Relaxed surfaces of Ba2BiCdO6 (Cm)

Miller indices refer to the conventional cell with roughly a = 8.7 Å, b = 8.6 Å, c = 8.8 Å, beta = 91.5°. A slab's termination, or an adsorbate's site, needn't be the most stable one. Unless it was free, the lattice is the bulk crystal's, which may come from another functional.

A (001) slab (8 Ba, 4 Bi, 4 Cd and 24 O atoms), relaxed in r2SCAN with the first 20 atoms held:
40
Lattice="6.1067 0 0 -0.0887 6.1061 0 0 0 32.0477" pbc="T T F"
Ba 1.303 1.759 12.94
Ba 4.278 4.778 12.94
O 4.071 2.006 13.065
O 1.616 4.426 13.21
O 6.054 0.052 14.632
Cd 4.567 1.517 15.106
O 0.412 2.908 15.341
Bi 1.237 4.799 15.256
O 3.116 5.652 15.341
O 3.536 2.534 16.707
O 0.94 5.092 17.322
O 4.392 1.69 17.583
Ba 1.135 1.844 17.737
Ba 4.191 4.944 17.737
O 2.708 3.349 19.447
O 2.747 0.394 19.741
O 5.664 3.354 19.741
Cd 1.102 4.932 19.736
O 5.657 0.443 19.836
Bi 4.163 1.916 19.819
O 3.832 2.242 7.856
O 4.637 1.449 8.681
O 0.951 5.081 8.766
Ba 1.361 1.571 8.957
Ba 4.467 4.722 8.957
O 2.907 3.154 10.609
O 2.936 0.226 10.875
O 5.835 3.167 10.875
Cd 1.29 4.747 10.905
Bi 4.355 1.727 11.023
O 5.832 0.271 11.127
Ba 1.135 1.903 21.796
Ba 4.132 4.943 21.796
O 3.897 2.178 21.858
O 1.474 4.566 22.028
O 5.812 0.291 23.413
O 2.671 0.417 23.887
O 5.64 3.429 23.887
Cd 4.328 1.753 23.99
Bi 0.998 5.036 23.971

A (010) slab (12 Ba, 6 Bi, 6 Cd and 36 O atoms), relaxed in r2SCAN:
60
Lattice="8.6987 0 0 0.2424 8.8071 0 0 0 28.7261" pbc="T T F"
O 6.879 2.203 7.903
Ba 0.109 3.991 8.206
Ba 8.807 8.732 8.24
O 1.052 6.362 8.361
O 6.488 8.702 9.603
O 0.075 1.867 9.941
Bi 6.498 2.134 9.9
Cd 2.307 1.951 10.093
O 1.886 4.227 10.088
O 7.061 4.193 10.128
Bi 2.175 6.344 10.101
O 2.153 8.464 10.064
O 4.454 2.195 10.219
Cd 6.264 6.116 10.35
O 7.508 7.862 10.258
O 4.154 6.234 10.479
O 6.647 1.854 11.977
O 1.359 6.342 11.988
Ba 4.65 8.729 12.055
Ba 0.087 0.047 12.24
Ba 0.121 3.883 12.204
Ba 4.386 4.01 12.247
O 2.254 1.945 12.307
O 5.848 6.361 12.535
O 4.377 1.627 14.363
Cd 6.582 1.921 14.363
O 0.19 2.031 14.363
Bi 2.33 2.007 14.363
O 2.646 4.079 14.363
O 6.13 4.179 14.363
O 8.604 5.515 14.363
Cd 1.936 6.149 14.363
Bi 6.719 6.248 14.363
O 3.419 7.729 14.363
O 7.179 8.306 14.363
O 2.214 8.603 14.363
O 5.848 6.361 16.192
O 2.254 1.945 16.42
Ba 0.087 0.047 16.486
Ba 0.121 3.883 16.522
Ba 4.386 4.01 16.479
O 6.647 1.854 16.749
O 1.359 6.342 16.738
Ba 4.65 8.729 16.672
O 4.154 6.234 18.247
Cd 6.264 6.116 18.377
O 4.454 2.195 18.507
O 7.508 7.862 18.469
Cd 2.307 1.951 18.633
O 1.886 4.227 18.638
O 7.061 4.193 18.599
Bi 2.175 6.344 18.625
O 2.153 8.464 18.662
O 0.075 1.867 18.785
Bi 6.498 2.134 18.826
O 6.488 8.702 19.123
O 1.052 6.362 20.365
Ba 0.109 3.991 20.52
Ba 8.807 8.732 20.486
O 6.879 2.203 20.823

A (001) slab (16 Ba, 8 Bi, 8 Cd and 48 O atoms), relaxed in r2SCAN with the first 40 atoms held:
80
Lattice="8.5732 0 0 0 8.6987 0 0 0 33.4141" pbc="T T F"
Ba 2.167 0.307 12.94
Ba 6.406 0.307 12.94
Ba 2.12 4.656 12.94
Ba 6.454 4.656 12.94
O 0 2.858 13.065
O 4.287 7.208 13.065
O 4.287 1.956 13.21
O 0 6.305 13.21
O 0 0.074 14.632
O 4.287 4.424 14.632
Cd 0 2.162 15.106
Cd 4.287 6.511 15.106
O 2.36 1.748 15.341
O 6.213 1.748 15.341
Bi 4.287 2.488 15.256
O 1.926 6.097 15.341
O 6.647 6.097 15.341
Bi 0 6.837 15.256
O 0 3.61 16.707
O 4.287 7.959 16.707
O 4.287 2.905 17.322
O 0 7.255 17.322
O 0 2.407 17.583
O 4.287 6.756 17.583
Ba 2.11 0.485 17.737
Ba 6.463 0.485 17.737
Ba 2.176 4.835 17.737
Ba 6.397 4.835 17.737
O 4.287 0.422 19.447
O 0 4.772 19.447
O 2.078 2.67 19.741
Cd 4.287 2.677 19.736
O 6.496 2.67 19.741
Cd 0 7.026 19.736
O 2.209 7.019 19.741
O 6.364 7.019 19.741
O 0 0.632 19.836
Bi 0 2.729 19.819
O 4.287 4.981 19.836
Bi 4.287 7.079 19.819
O 0 3.181 7.841
O 0 2.061 8.633
O 4.287 2.885 8.774
O 0 7.207 8.794
O 4.287 6.577 8.869
Ba 2.287 4.582 8.997
Ba 6.286 4.582 8.997
Ba 2.073 0.103 9.066
Ba 6.501 0.103 9.066
O 0 4.499 10.579
O 4.287 0.188 10.665
O 2.057 2.418 10.841
O 6.516 2.418 10.841
Cd 4.287 2.431 10.927
Cd 0 6.75 10.945
Bi 0 2.482 11.018
O 2.196 6.79 10.978
Bi 4.287 6.804 10.963
O 6.377 6.79 10.978
O 0 0.402 11.065
O 4.287 4.715 11.212
Ba 2.267 0.621 21.87
Ba 6.307 0.621 21.87
O 4.287 2.538 21.925
O 0 3.076 21.862
Ba 2.218 4.82 21.886
Ba 6.355 4.82 21.886
O 4.287 7.309 21.876
O 0 6.452 21.958
O 0 0.395 23.405
O 4.287 4.809 23.739
O 2.161 2.733 23.861
O 6.412 2.733 23.861
Bi 0 7.133 23.86
O 4.287 0.566 23.954
Cd 0 2.495 23.992
Bi 4.287 2.687 23.97
Cd 4.287 7.014 24.088
O 1.92 6.642 24.209
O 6.653 6.642 24.209

A (11-1) slab (12 Ba, 6 Bi, 6 Cd and 36 O atoms), relaxed in r2SCAN with the first 22 atoms held:
60
Lattice="6.1067 0 0 0.0839 10.6207 0 0 0 30.6338" pbc="T T F"
Cd 4.482 5.917 12.607
Cd 1.106 0.573 12.963
Ba 1.393 4.253 13.715
O 1.686 9.228 13.698
O 4.644 3.825 13.824
O 6.027 6.803 13.913
Ba 4.454 9.263 13.974
O 2.876 6.562 14.081
O 5.726 0.999 14.443
O 2.468 1.87 14.467
Bi 1.421 7.672 15.062
Bi 4.347 2.276 15.221
O 2.048 4.746 16.289
Ba 4.448 5.985 16.286
O 6.034 8.509 16.273
O 2.837 8.457 16.367
Ba 1.306 0.367 16.534
O 1.192 5.943 16.5
O 3.968 0.788 16.675
O 5.172 3.403 16.742
Cd 4.393 9.33 17.67
Cd 1.017 3.986 18.027
Cd 1.342 8.108 8.376
Ba 1.329 1.243 8.737
O 5.377 8.233 8.665
O 1.851 6.145 8.824
O 6.03 3.574 8.915
O 2.924 3.337 9.045
Ba 4.476 5.714 9.012
O 4.774 0.617 9.067
O 2.441 9.5 9.513
Bi 1.461 4.405 9.963
Bi 4.497 9.519 10.058
Ba 4.5 2.536 11.092
O 2.055 1.431 11.227
O 6.113 5.279 11.217
O 4.125 7.882 11.305
O 1.161 2.608 11.412
O 2.875 5.069 11.37
Ba 1.482 7.563 11.605
O 5.421 10.372 11.73
O 1.607 2.037 18.785
O 4.397 7.294 18.829
Ba 4.322 1.987 18.88
Ba 1.309 7.762 18.924
O 2.752 10.005 19.054
O 5.887 10.369 19.105
O 5.503 4.359 19.467
O 2.319 5.295 19.518
Bi 1.35 0.543 20.249
Bi 4.208 5.731 20.224
Ba 4.516 9.219 21.194
O 1.073 9.18 21.347
O 3.097 0.916 21.392
O 5.548 6.662 21.4
O 0.151 1.884 21.458
O 2.147 8.286 21.497
Ba 1.036 4.466 21.646
O 3.645 4.449 21.891
Cd 4.299 2.478 22.065

A (021) slab (24 Ba, 12 Bi, 12 Cd and 72 O atoms), relaxed in r2SCAN with the first 50 atoms held:
120
Lattice="10.621 0 0 -3.8938 16.0441 0 0 0 27.3629" pbc="T T F"
O 5.638 0.72 11.689
O -1.619 8.742 11.689
O 10.333 0.189 11.754
O 3.076 8.211 11.754
Bi 0.811 1.942 11.917
O 1.636 3.871 11.925
Cd 2.444 6.03 11.881
Bi 4.174 9.964 11.917
O 5 11.893 11.925
Cd 5.807 14.053 11.881
O 7.145 4.804 12.079
O -0.113 12.826 12.079
O 2.369 0.886 12.816
O 5.733 8.908 12.816
Ba -0.9 5.093 12.903
O 4.52 5.679 12.879
Ba 2.464 13.115 12.903
O -2.737 13.701 12.879
Ba 8.013 1.093 12.963
Ba 0.755 9.115 12.963
O 4.745 2.909 13.502
O -2.512 10.931 13.502
Cd 4.331 0.819 13.709
Cd 7.695 8.841 13.709
O -0.07 2.376 13.751
Bi 6.011 4.477 13.775
O 3.294 10.398 13.751
Bi -1.246 12.499 13.775
O 1.559 6.409 13.869
O 4.923 14.431 13.869
O 8.462 6.949 14.41
O 1.205 14.971 14.41
O 7.563 3.374 14.679
Ba 2.377 3.65 14.709
Ba 4.078 7.653 14.667
O 0.305 11.396 14.679
Ba 5.741 11.672 14.709
Ba -3.179 15.675 14.667
O -0.968 7.754 14.793
O 2.396 15.776 14.793
O 5.59 5.456 15.544
O -1.668 13.478 15.544
O -0.336 4.925 15.609
O 3.027 12.947 15.609
Cd 9.653 2.745 15.735
Cd 2.396 10.767 15.735
O 8.845 0.585 15.779
Bi 0.762 6.679 15.772
O 1.588 8.607 15.779
Bi 4.126 14.701 15.772
Bi -2.901 13.465 7.868
O 2.882 3.31 8.045
Bi 4.292 5.022 7.966
O 5.045 7.234 8.04
Cd 2.636 1.217 8.113
O -2.503 15.469 8.106
Cd 6.834 8.121 8.194
O 0.305 7.471 8.448
O 7.185 0.329 8.485
O -2.231 9.231 8.92
Ba 2.746 8.265 8.953
Ba 9.611 0.329 9.192
Ba 0.849 4.502 9.252
O 6.2 13.577 9.254
O 4.157 0.395 9.425
O 5.597 4.287 9.374
Ba 3.877 12.471 9.436
O -1.749 12.698 9.399
O 9.264 2.985 9.649
O 3.167 5.752 9.628
O 8.042 6.442 9.566
O 1.618 13.728 9.665
Cd 7.615 4.309 9.912
Bi -1.033 7.753 9.931
O 1.678 10.57 9.894
Bi 2.135 15.699 9.947
O 1.447 1.721 9.993
O 4.911 9.787 9.983
Cd 0.197 12.144 9.958
Ba 4.076 2.773 10.829
Ba 7.458 10.892 10.839
Ba 5.654 6.847 10.931
O 3.867 14.811 10.947
Ba -1.465 15.02 10.864
O 9.495 2.911 11.119
O 0.283 6.579 11.106
O 2.277 10.994 11.168
O 3.705 1.693 15.927
O 7.087 9.624 15.863
O 1.037 2.204 16.549
O 4.457 10.209 16.508
O 5.703 13.551 16.627
O 2.345 5.49 16.669
Ba 8.001 5.702 16.869
Ba 6.145 1.483 16.986
Ba -1.11 9.576 17.019
Ba 0.709 13.579 16.953
Cd 4.373 5.451 17.38
O 4.56 7.547 17.366
Cd -2.896 13.5 17.382
O -2.751 15.596 17.407
Bi 2.56 1.077 17.593
Bi 5.949 9.098 17.567
O 0.003 7.033 17.656
O 3.416 15.108 17.674
O 8.98 3.129 17.785
O 1.847 11.126 17.824
O 7.552 7.977 18.1
O 0.269 15.979 18.069
Ba 0.683 4.212 18.337
O -2.389 11.665 18.319
Ba 4.074 12.21 18.327
Ba 9.669 0.709 18.351
O 5.242 3.738 18.357
Ba 2.499 8.776 18.359
O -1.011 11.833 18.408
O 1.752 2.012 19.195
O 5.052 9.955 19.176
O 6.316 4.053 19.274
O 7.123 3.052 19.399

A (100) slab (24 Ba, 12 Bi, 12 Cd and 72 O atoms), relaxed in r2SCAN with the first 46 atoms held:
120
Lattice="8.8104 0 0 0 17.1464 0 0 0 28.9134" pbc="T T F"
O 3.847 4.287 12.248
O 3.847 12.86 12.248
O 8.103 0 12.318
O 8.103 8.573 12.318
Cd 1.7 0 12.612
O 1.705 2.209 12.62
Bi 1.784 4.287 12.562
O 1.705 6.364 12.62
Cd 1.7 8.573 12.612
O 1.705 10.782 12.62
Bi 1.784 12.86 12.562
O 1.705 14.938 12.62
Bi 6.027 0 12.678
Bi 6.027 8.573 12.678
O 8.35 4.287 12.823
O 8.35 12.86 12.823
Cd 5.868 4.287 13
Cd 5.868 12.86 13
O 3.967 0 13.154
O 3.967 8.573 13.154
O 6.091 1.926 13.42
O 6.091 6.647 13.42
O 6.091 10.5 13.42
O 6.091 15.22 13.42
Ba 8.452 2.176 14.748
O 1.744 4.287 14.66
Ba 8.452 6.397 14.748
Ba 8.452 10.75 14.748
O 1.744 12.86 14.66
Ba 8.452 14.97 14.748
Ba 3.651 2.12 14.795
Ba 3.651 6.454 14.795
Ba 3.651 10.693 14.795
Ba 3.651 15.027 14.795
O 1.349 0 14.859
O 1.349 8.573 14.859
O 5.337 4.287 15.074
O 5.337 12.86 15.074
O 7.388 0 15.945
O 7.388 8.573 15.945
O 3.727 0 16.595
O 3.727 8.573 16.595
O 7.983 4.287 16.666
O 7.983 12.86 16.666
Bi 1.665 0 16.91
Bi 1.665 8.573 16.91
Bi 5.819 4.287 7.902
Bi 5.819 12.86 7.902
Cd 1.863 4.287 8.336
Cd 1.863 12.86 8.336
Bi 1.706 0 8.367
O 3.835 0 8.359
O 1.625 2.118 8.422
O 1.625 6.455 8.422
Bi 1.706 8.573 8.367
O 3.835 8.573 8.359
O 1.625 10.691 8.422
O 1.625 15.028 8.422
Cd 6.139 0 8.544
Cd 6.139 8.573 8.544
O 8.367 0 8.564
O 8.367 8.573 8.564
O 3.957 4.287 8.748
O 3.957 12.86 8.748
O 6.287 2.567 8.996
O 6.287 6.006 8.996
O 6.287 11.14 8.996
O 6.287 14.579 8.996
Ba 3.813 2.102 10.339
Ba 3.813 6.471 10.339
Ba 3.813 10.675 10.339
Ba 3.813 15.044 10.339
O 1.84 0 10.413
Ba 8.467 2.041 10.435
Ba 8.467 6.532 10.435
O 1.84 8.573 10.413
Ba 8.467 10.614 10.435
Ba 8.467 15.105 10.435
O 1.369 4.287 10.512
O 1.369 12.86 10.512
O 5.601 0 10.681
O 5.601 8.573 10.681
O 7.518 4.287 11.631
O 7.518 12.86 11.631
Cd 1.543 4.287 16.932
Cd 1.543 12.86 16.932
O 1.544 2.08 16.96
O 1.544 6.494 16.96
O 1.544 10.653 16.96
O 1.544 15.067 16.96
Bi 5.884 4.287 17.09
Bi 5.884 12.86 17.09
O 8.211 0 17.176
O 8.211 8.573 17.176
Cd 5.73 0 17.284
Cd 5.73 8.573 17.284
O 5.792 2.18 17.395
O 5.792 6.393 17.395
O 5.792 10.754 17.395
O 5.792 14.966 17.395
O 3.784 4.287 17.453
O 3.784 12.86 17.453
Ba 8.194 2.334 18.847
Ba 8.194 6.239 18.847
Ba 8.194 10.907 18.847
Ba 8.194 14.812 18.847
Ba 3.517 2.225 18.929
Ba 3.517 6.348 18.929
Ba 3.517 10.799 18.929
Ba 3.517 14.921 18.929
O 1.789 0 18.979
O 1.789 8.573 18.979
O 6.391 4.287 19.146
O 6.391 12.86 19.146
O 1.305 4.287 19.151
O 1.305 12.86 19.151
O 5.394 0 19.619
O 5.394 8.573 19.619
O 6.68 0 20.043
O 6.68 8.573 20.043

A (20-1) slab (12 Ba, 6 Bi, 6 Cd and 36 O atoms), relaxed in r2SCAN with the first 20 atoms held:
60
Lattice="8.5732 0 0 4.2866 9.7176 0 0 0 27.1948" pbc="T T F"
O 8.573 1.422 11.842
O 8.573 8.916 11.981
O 4.287 2.277 12.221
Ba 6.406 7.283 12.486
Ba 10.74 7.283 12.486
O 8.573 2.724 12.562
O 8.573 5.517 13.218
Bi 4.287 0.581 13.472
O 4.287 5.253 13.573
Cd 8.573 0.583 13.831
O 2.36 0.971 14.107
O 6.213 0.971 14.107
O 4.287 8.157 14.062
Ba 2.11 3.676 14.238
Ba 6.463 3.676 14.238
O 8.573 8.67 14.819
Cd 8.573 6.4 15.349
Bi 4.287 6.453 15.266
O 6.364 6.408 15.353
O 10.782 6.408 15.353
O 4.287 7.08 7.935
O 8.573 9.706 7.959
O 4.287 1.219 8.395
Ba 6.207 5.564 8.867
Ba 10.939 5.564 8.867
O 8.573 0.666 8.961
O 4.287 3.941 9.367
Bi 4.287 8.436 9.432
O 8.573 3.497 9.583
Cd 8.573 8.465 9.855
O 6.334 8.59 10.017
O 10.812 8.59 10.017
Ba 2.085 1.78 10.144
Ba 6.488 1.78 10.144
O 8.573 6.315 10.105
O 4.287 6.817 10.812
Bi 8.573 4.602 11.311
O 2.077 4.611 11.431
O 6.496 4.611 11.431
Cd 4.287 4.435 11.478
O 8.573 2.148 15.349
O 4.287 3.252 15.778
O 4.287 4.542 16.519
Ba 6.482 9.173 16.471
Ba 10.664 9.173 16.471
O 8.573 4.584 16.76
O 4.287 7.255 17.166
Bi 8.573 2.549 17.344
O 8.573 7.2 17.693
O 8.573 0.535 17.758
Cd 4.287 2.374 17.778
O 4.287 0.286 17.952
O 1.988 2.912 17.965
O 6.585 2.912 17.965
Ba 6.461 5.611 18.007
Ba 10.686 5.611 18.007
O 6.34 8.048 19.23
O 10.806 8.048 19.23
Cd 4.287 8.529 19.171
Bi 8.573 8.464 19.349

A (111) slab (24 Ba, 12 Bi, 12 Cd and 72 O atoms), relaxed in r2SCAN with the first 46 atoms held:
120
Lattice="10.8177 0 0 -0.2951 12.2098 0 0 0 30.7177" pbc="T T F"
Cd 7.985 1.557 12.873
Cd 7.838 7.662 12.873
Cd 2.151 4.882 12.966
Cd 2.003 10.987 12.966
O 4.069 3.897 13.068
O 3.921 10.002 13.068
O 1.027 0.233 13.885
O 0.879 6.338 13.885
O 6.792 3.135 13.994
Ba 9.559 4.599 14.026
O 6.645 9.24 13.994
Ba 9.411 10.704 14.026
Ba 4.565 1.508 14.228
O 6.963 6.095 14.161
Ba 4.417 7.612 14.228
O 6.816 12.2 14.161
O 4.271 4.758 14.263
O 4.124 10.863 14.263
O 9.639 1.938 14.47
O 9.491 8.043 14.47
O 1.231 3.497 14.708
O 1.083 9.602 14.708
Bi 0.713 1.605 15.353
Bi 6.229 4.576 15.377
Bi 0.565 7.71 15.353
Bi 6.081 10.681 15.377
O 2.571 1.352 16.314
O 2.424 7.457 16.314
O 8.058 4.356 16.356
O 7.91 10.46 16.356
Ba 7.879 1.582 16.485
Ba 7.731 7.687 16.485
O 5.317 3.137 16.571
O 5.352 6.049 16.586
O 5.169 9.242 16.571
O 5.205 12.154 16.586
Ba 2.745 4.609 16.675
Ba 2.598 10.714 16.675
O 10.522 0.755 16.943
O 10.374 6.86 16.943
Cd 4.44 1.56 17.845
Cd 4.293 7.665 17.845
Cd 9.424 4.885 17.939
Cd 9.276 10.99 17.939
O 0.524 3.9 18.04
O 0.377 10.005 18.04
O 7.464 4.201 7.956
O 3.749 0.089 8.377
Cd 1.073 1.783 8.514
Cd 5.397 4.51 8.474
O 7.13 10.184 8.587
Cd 5.209 11.081 8.587
O 4.344 6.267 8.688
Ba 1.823 5.28 8.825
O 2.876 2.814 8.89
Ba 1.788 10.223 8.943
O 7.975 11.333 8.887
O 10.306 3.169 8.95
O 10.173 9.292 9.075
Ba 8.113 7.678 9.206
Ba 7.964 1.794 9.281
O 7.674 4.81 9.297
O 10.346 6.237 9.274
O 0.303 0.07 9.374
O 2.153 7.734 9.622
Bi 4.148 1.457 9.924
O 4.26 9.593 9.907
O 5.487 3.019 10.005
O 5.886 0.363 10.236
Bi 9.68 4.626 10.339
Bi 4.097 7.581 10.306
Bi 9.602 10.789 10.328
O 6.034 7.515 11.076
O 0.698 4.431 11.34
O 8.765 3.108 11.501
O 8.587 9.284 11.456
O 0.543 10.394 11.46
O 9.096 0.059 11.586
O 3.13 1.029 11.619
Ba 0.343 7.698 11.582
O 8.804 6.026 11.653
Ba 6.188 10.488 11.709
Ba 0.487 1.686 11.784
Ba 6.241 4.788 11.848
O 3.355 6.624 11.952
O 8.272 0.243 18.749
O 8.139 6.419 18.737
O 3.33 3.192 18.895
Ba 6.014 4.65 19.023
O 3.048 9.195 19.005
O 3.394 6.107 19.096
Ba 0.961 7.553 19.069
O 0.706 10.988 19.088
Ba 1.188 1.53 19.207
O 0.776 4.773 19.218
O 3.459 12.139 19.173
O 6.118 2.029 19.279
Ba 5.873 10.751 19.265
O 6.015 8.052 19.36
O 8.476 3.605 19.684
O 8.589 9.594 19.847
Bi 7.962 1.65 20.213
Bi 7.919 7.707 20.33
Bi 2.824 4.576 20.429
Bi 2.543 10.645 20.44
O 9.876 1.499 21.008
O 9.723 6.828 21.082
O 4.655 4.48 21.285
O 1.912 0 21.36
Ba 4.388 1.546 21.383
O 1.852 3.082 21.402
O 4.267 10.302 21.434
Ba 10.302 4.149 21.526
Ba 4.427 7.627 21.456
O 1.125 9.385 21.484
Ba 9.977 11.188 21.536
O 6.958 0.628 21.617
O 1.903 6.112 21.575
O 6.926 7.485 22.036
Cd 0.513 7.56 22.235

A (201) slab (12 Ba, 6 Bi, 6 Cd and 36 O atoms), relaxed in r2SCAN with the first 20 atoms held:
60
Lattice="8.5732 0 0 -4.2866 9.9322 0 0 0 26.6656" pbc="T T F"
O 4.287 2.968 11.757
O -2.209 8.698 11.817
Cd 0 8.697 11.808
O 2.209 8.698 11.817
Bi 4.287 8.795 11.8
O 0 0.855 12.42
Ba -2.176 5.911 12.828
Ba 2.176 5.911 12.828
O 4.287 0.566 13.288
O 0 4.432 13.438
O 0 7.398 13.674
O 4.287 7.84 13.668
Bi 4.287 2.626 13.762
Cd 0 2.342 13.982
O 4.287 4.651 14.347
O 2.36 2.359 14.457
O 6.213 2.359 14.457
Ba -2.12 9.496 14.625
Ba 2.12 9.496 14.625
O 0 4.652 14.909
Bi 4.287 0.693 7.884
O 2.085 0.304 7.987
O 6.488 0.304 7.987
Cd 0 0.847 8.042
O 0 5.953 8.22
O 4.287 2.386 8.989
Ba -1.997 7.69 9.157
Ba 1.997 7.69 9.157
O 0 2.644 9.365
O 4.287 6.389 9.577
O 0 9.467 9.629
Bi 0 4.721 9.816
O 4.287 9.348 9.811
Cd 4.287 4.278 9.987
O 1.929 4.421 10.551
O 6.645 4.421 10.551
Ba 2.14 1.617 10.654
Ba 6.434 1.617 10.654
O 0 6.568 10.958
O 4.287 6.636 11.038
O 0 0.817 15.522
Cd 4.287 6.605 15.573
Bi 0 6.77 15.627
O -2.09 6.726 15.681
O 2.09 6.726 15.681
O 0 8.691 16.505
Ba 2.081 3.927 16.701
Ba 6.493 3.927 16.701
O 4.287 2.631 17.198
O 4.287 8.492 17.25
Bi 0 0.646 17.546
O 0 5.88 17.511
O 4.287 5.804 17.66
Cd 4.287 0.525 17.751
O 0 2.635 17.871
O 2.087 0.218 18.002
O 6.486 0.218 18.002
Ba -2.195 7.485 18.202
Ba 2.195 7.485 18.202
O 4.287 3.512 18.273

A (201) slab (12 Ba, 6 Bi, 6 Cd and 36 O atoms), relaxed in r2SCAN with the first 20 atoms held:
60
Lattice="8.5732 0 0 -4.2866 9.9322 0 0 0 26.6656" pbc="T T F"
O 4.287 2.968 11.757
O -2.209 8.698 11.817
Cd 0 8.697 11.808
O 2.209 8.698 11.817
Bi 4.287 8.795 11.8
O 0 0.855 12.42
Ba -2.176 5.911 12.828
Ba 2.176 5.911 12.828
O 4.287 0.566 13.288
O 0 4.432 13.438
O 0 7.398 13.674
O 4.287 7.84 13.668
Bi 4.287 2.626 13.762
Cd 0 2.342 13.982
O 4.287 4.651 14.347
O 2.36 2.359 14.457
O 6.213 2.359 14.457
Ba -2.12 9.496 14.625
Ba 2.12 9.496 14.625
O 0 4.652 14.909
Bi 4.287 0.693 7.885
O 2.086 0.307 7.986
O 6.487 0.307 7.986
Cd 0 0.84 8.048
O 0 5.952 8.217
O 4.287 2.386 8.989
Ba -1.998 7.692 9.159
Ba 1.998 7.692 9.159
O 0 2.639 9.367
O 4.287 6.386 9.571
O 0 9.468 9.629
Bi 0 4.716 9.813
O 4.287 9.342 9.808
Cd 4.287 4.277 9.989
O 1.927 4.421 10.548
O 6.646 4.421 10.548
Ba 2.142 1.617 10.661
Ba 6.431 1.617 10.661
O 0 6.572 10.947
O 4.287 6.636 11.031
O 0 0.823 15.522
Cd 4.287 6.599 15.579
Bi 0 6.77 15.628
O -2.089 6.723 15.674
O 2.089 6.723 15.674
O 0 8.697 16.486
Ba 2.085 3.92 16.706
Ba 6.488 3.92 16.706
O 4.287 2.589 17.116
O 4.287 8.499 17.23
Bi 0 0.644 17.547
O 0 5.886 17.514
O 4.287 5.82 17.671
Cd 4.287 0.512 17.762
O 0 2.63 17.875
O 2.083 0.208 18.018
O 6.49 0.208 18.018
O 4.287 3.429 18.231
Ba -2.204 7.477 18.203
Ba 2.204 7.477 18.203
